Relaxed surfaces of K2NaCrF6 (Fm-3m)

Miller indices refer to the conventional cell with roughly a = 8.2 Å. A slab's termination, or an adsorbate's site, needn't be the most stable one. Unless it was free, the lattice is the bulk crystal's, which may come from another functional.

A (110) slab (4 Cr, 24 F, 8 K and 4 Na atoms, net moment 12 μB), relaxed in r2SCAN+U:
40
Lattice="5.8257 0 0 0 8.2388 0 0 0 26.9998" pbc="T T F"
F 1.414 0 7.955
F 4.412 0 7.955
Cr 0 0 9.167
K 2.913 1.764 9.208
F 0 1.94 9.23
Na 0 4.119 9.153
F 0 6.299 9.23
K 2.913 6.475 9.208
F 1.339 0 10.595
F 4.487 0 10.595
F 1.601 4.119 10.569
F 4.225 4.119 10.569
K 0 2.016 12.038
F 2.913 2.21 11.993
Cr 2.913 4.119 11.958
F 2.913 6.029 11.993
K 0 6.223 12.038
Na 2.913 0 12.136
F 1.553 4.119 13.299
F 4.273 4.119 13.299
F 1.36 0 13.701
F 4.466 0 13.701
Na 0 4.119 14.864
Cr 0 0 15.042
F 0 1.909 15.007
K 2.913 2.103 14.962
K 2.913 6.135 14.962
F 0 6.329 15.007
F 1.312 0 16.43
F 4.514 0 16.43
F 1.574 4.119 16.405
F 4.251 4.119 16.405
Na 2.913 0 17.847
F 2.913 2.179 17.77
K 0 2.355 17.792
Cr 2.913 4.119 17.833
K 0 5.884 17.792
F 2.913 6.059 17.77
F 1.499 4.119 19.044
F 4.327 4.119 19.044

A (100) slab (3 Cr, 18 F, 6 K and 3 Na atoms, net moment 9 μB), relaxed in r2SCAN+U:
30
Lattice="5.8257 0 0 0 5.8257 0 0 0 27.9182" pbc="T T F"
F 2.913 2.913 7.886
K 2.913 0 8.084
F 1.59 1.513 9.816
F 4.235 1.513 9.816
Cr 2.913 2.913 9.773
F 1.59 4.313 9.816
F 4.235 4.313 9.816
Na 0 0 9.92
F 2.913 2.913 11.707
K 0 2.913 11.828
K 2.913 0 11.932
F 0 0 12.056
Cr 0 0 13.959
F 1.353 1.348 13.959
F 4.473 1.348 13.959
Na 2.913 2.913 13.959
F 1.353 4.478 13.959
F 4.473 4.478 13.959
F 0 0 15.863
K 2.913 0 15.986
K 0 2.913 16.09
F 2.913 2.913 16.211
Na 0 0 17.998
F 1.59 1.513 18.103
F 4.235 1.513 18.103
Cr 2.913 2.913 18.145
F 1.59 4.313 18.103
F 4.235 4.313 18.103
K 2.913 0 19.834
F 2.913 2.913 20.032

A (111) slab (6 Cr, 36 F, 12 K and 6 Na atoms, net moment 18 μB), relaxed in r2SCAN+U with the first 22 atoms held:
60
Lattice="5.8257 0 0 0 10.0904 0 0 0 29.83" pbc="T T F"
Na 2.913 1.682 12.537
Na 0 6.727 12.537
K 0 0 13.726
K 2.913 5.045 13.726
F 1.351 2.584 13.812
F 4.475 2.584 13.812
F 0 4.923 13.812
F 1.562 7.629 13.812
F 4.263 7.629 13.812
F 2.913 9.968 13.812
Cr 0 3.363 14.915
Cr 2.913 8.409 14.915
F 0 1.804 16.018
F 1.351 4.143 16.018
F 4.475 4.143 16.018
F 2.913 6.849 16.018
F 1.562 9.188 16.018
F 4.263 9.188 16.018
K 2.913 1.682 16.104
K 0 6.727 16.104
Na 0 0 17.293
Na 2.913 5.045 17.293
Na 0 3.354 7.919
F 1.562 4.274 8.936
F 4.264 4.274 8.936
F 0 1.582 9.032
F 2.913 6.626 9.083
K 0 6.925 9.142
F 1.361 9.32 9.119
F 4.465 9.32 9.119
K 2.913 1.433 9.23
Cr 2.913 5.04 10.07
Cr 0 0.007 10.157
F 2.913 3.429 11.141
F 1.551 5.764 11.22
F 4.275 5.764 11.22
K 2.913 8.373 11.217
F 1.341 0.82 11.275
F 4.485 0.82 11.275
F 0 8.555 11.297
K 0 3.37 11.396
K 0 3.357 18.434
F 0 8.263 18.533
F 1.551 0.963 18.61
F 4.275 0.963 18.61
F 1.341 5.907 18.555
F 4.485 5.907 18.555
K 2.913 8.445 18.613
F 2.913 3.298 18.689
Cr 0 6.72 19.673
Cr 2.913 1.687 19.76
K 2.913 5.294 20.6
F 2.913 0.101 20.747
F 1.361 7.497 20.711
F 4.465 7.497 20.711
K 0 9.892 20.688
F 0 5.145 20.798
F 1.562 2.452 20.894
F 4.264 2.452 20.894
Na 0 3.373 21.911

A (310) slab (8 Cr, 48 F, 16 K and 8 Na atoms, net moment 24 μB), relaxed in r2SCAN+U with the first 36 atoms held:
80
Lattice="8.2388 0 0 0 13.0266 0 0 0 25.8867" pbc="T T F"
Cr 0 2.605 10.989
F 1.91 2.605 10.989
Na 4.119 2.605 10.989
F 6.329 2.605 10.989
K 2.06 9.119 10.989
K 6.179 9.119 10.989
F 4.119 11.12 11.499
F 0 4.417 11.593
F 4.119 4.701 11.688
F 0 11.025 11.783
K 2.06 0 12.292
K 6.179 0 12.292
Na 0 6.513 12.292
F 2.209 6.513 12.292
Cr 4.119 6.513 12.292
F 6.029 6.513 12.292
F 0 2.001 12.801
F 4.119 8.325 12.896
F 0 8.609 12.991
F 4.119 1.907 13.085
K 2.06 3.908 13.595
K 6.179 3.908 13.595
Cr 0 10.421 13.595
F 1.91 10.421 13.595
Na 4.119 10.421 13.595
F 6.329 10.421 13.595
F 4.119 5.909 14.104
F 0 12.233 14.199
F 4.119 12.517 14.293
F 0 5.815 14.388
Na 0 1.303 14.897
F 2.209 1.303 14.897
Cr 4.119 1.303 14.897
F 6.029 1.303 14.897
K 2.06 7.816 14.897
K 6.179 7.816 14.897
F 0 5.916 7.906
F 4.119 12.656 7.995
F 1.9 7.675 8.396
F 6.339 7.675 8.396
Na 4.119 8.014 8.392
Cr 0 7.668 8.5
K 2.265 1.413 8.635
K 5.974 1.413 8.635
F 4.119 3.304 8.879
F 0 9.507 8.96
F 4.119 9.988 9.129
F 0 3.152 9.165
K 2.055 5.081 9.663
K 6.184 5.081 9.663
Na 0 11.609 9.669
Cr 4.119 11.795 9.69
F 2.195 11.856 9.742
F 6.044 11.856 9.742
F 0 0.787 10.337
F 0 7.195 10.27
F 4.119 0.538 10.446
F 4.119 7.085 10.443
F 0 3.37 15.44
F 0 9.849 15.444
F 4.119 3.121 15.55
F 4.119 9.739 15.617
F 1.925 5.079 16.145
F 6.314 5.079 16.145
Cr 0 5.139 16.197
Na 4.119 5.326 16.217
K 2.064 11.853 16.224
K 6.174 11.853 16.224
F 4.119 0.756 16.722
F 0 6.946 16.758
F 4.119 7.427 16.927
F 0 0.604 17.007
K 1.854 2.495 17.252
K 6.384 2.495 17.252
Cr 4.119 9.267 17.386
Na 0 8.92 17.495
F 2.22 9.26 17.49
F 6.019 9.26 17.49
F 0 4.279 17.892
F 4.119 11.018 17.981

A (210) slab (6 Cr, 36 F, 12 K and 6 Na atoms, net moment 18 μB), relaxed in r2SCAN+U with the first 29 atoms held:
60
Lattice="8.2388 0 0 -4.1194 9.2112 0 0 0 27.3339" pbc="T T F"
Na 0 3.684 11.331
F 2.209 3.684 11.331
Cr 4.119 3.684 11.331
F 6.029 3.684 11.331
F 0 8.223 11.464
F 4.119 5.393 12.185
K 2.06 0.921 12.252
K 6.179 0.921 12.252
F 0 5.661 12.319
F 4.119 2.83 13.039
F -1.91 7.369 13.173
Cr 0 7.369 13.173
F 1.91 7.369 13.173
Na 4.119 7.369 13.173
F 0 2.696 13.307
F 0 9.077 14.027
K -2.06 4.606 14.094
K 2.06 4.606 14.094
F 0 0.134 14.161
F 0 6.515 14.881
Cr 0 1.842 15.015
F 1.91 1.842 15.015
Na 4.119 1.842 15.015
F 6.329 1.842 15.015
F 4.119 6.381 15.149
F 0 3.551 15.869
K -2.06 8.29 15.936
K 2.06 8.29 15.936
F 4.119 3.818 16.003
F 0 1.126 7.928
F 4.119 7.521 8.7
K 1.819 2.858 8.82
K 6.42 2.858 8.82
F 0 4.661 9.325
Cr 0 0.012 9.47
F 1.944 0.052 9.521
F 6.295 0.052 9.521
Na 4.119 0.006 9.559
F 4.119 4.487 9.604
F 4.119 1.983 10.43
K -2.181 6.404 10.367
K 2.181 6.404 10.367
F 0 1.683 10.475
F 4.119 8.328 11.188
F 0 1.053 16.781
F -2.19 5.472 16.803
F 2.19 5.472 16.803
F 4.119 0.893 16.942
Cr 4.119 5.536 16.876
Na 0 5.642 16.869
F 4.119 7.287 17.583
K 2.277 2.85 17.718
K 5.962 2.85 17.718
F 0 7.604 17.881
F 4.119 4.597 18.497
Cr 4.119 0.129 18.619
F 2.222 0.128 18.705
F 6.017 0.128 18.705
Na 4.119 9.058 18.687
F 4.119 1.763 19.477
